Relaxed structures: AgAl with Pb on 2 of 10 Al sites

The cell and atoms relaxed within their starting symmetry. The learned potential PET-MAD chose the sites of any additives.

The crystal (Ag10Al8Pb2), relaxed in r2SCAN:
{"group": "P-1", "cell": {"a": 5.671, "b": 7.919, "c": 9.288, "alpha": 106.19, "beta": 101.33, "gamma": 103.54}, "sites": [["Ag", "2i", 0.0263, 0.3392, 0.3974], ["Ag", "2i", 0.1995, 0.26, 0.6704], ["Ag", "2i", 0.26, 0.0503, 0.3918], ["Ag", "2i", 0.2911, 0.6912, 0.375], ["Ag", "2i", 0.4671, 0.6084, 0.6525], ["Al", "2i", 0.073, 0.7632, 0.1203], ["Al", "2i", 0.1259, 0.1495, 0.1287], ["Al", "2i", 0.166, 0.5839, 0.8528], ["Al", "2i", 0.3535, 0.4923, 0.1034], ["Pb", "2i", 0.3802, 0.0111, 0.8126]]}
